Relaxed point defects in SnSe2 (Fd-3m)

Each is one defect in a periodic cell, named by the atoms that it adds and removes. Nearby atoms may have rearranged, and its site needn't be the most stable one. Unless it was free, the lattice is the bulk crystal's, which may come from another functional.

One Se vacancy (Se31Sn16, charge -2), loosely relaxed in r2SCAN+rVV10:
47
Lattice="0 10.8427 0 -10.8427 0 0 0 0 10.8427" pbc="T T T"
Sn -0.002 5.426 0.021
Sn -5.407 10.835 0.021
Se -0.06 2.695 0.059
Se -8.139 10.783 0.057
Se -10.819 0.027 2.687
Sn -2.746 0.016 2.691
Sn -5.591 2.719 2.673
Se -2.855 2.712 2.713
Sn -8.115 5.271 2.681
Se -0.202 5.409 2.68
Se -5.281 5.558 2.708
Se -8.133 8.002 2.706
Sn -10.828 8.102 2.694
Se -2.672 8.169 2.681
Se -5.436 10.633 2.68
Sn -5.389 5.442 5.345
Sn -10.807 0.032 5.369
Se -2.687 0.034 5.424
Se -8.089 0.143 5.385
Se -10.698 2.75 5.389
Se -2.674 5.45 5.381
Se -10.801 8.154 5.427
Se -5.386 8.161 5.384
Sn -2.672 8.163 5.411
Se -5.417 2.734 5.576
Se -8.1 5.422 5.579
Sn -8.033 2.805 5.839
Se -5.409 0.009 8.143
Se -2.703 2.666 8.087
Se -10.826 5.425 8.144
Se -5.423 5.416 8.064
Sn -2.705 5.426 8.098
Se -8.173 8.13 8.079
Sn -5.415 8.131 8.098
Se -2.676 8.166 8.105
Se -0.01 10.829 8.095
Sn -0.039 2.705 8.177
Sn -8.132 10.797 8.175
Se -8.152 2.688 8.405
Se -5.427 2.687 10.652
Se -8.15 5.413 10.659
Sn -2.771 2.705 10.832
Se -2.721 5.416 10.813
Se -10.836 8.147 10.805
Sn -8.129 8.072 10.822
Se -5.419 8.116 10.811
Se -2.688 10.84 10.8
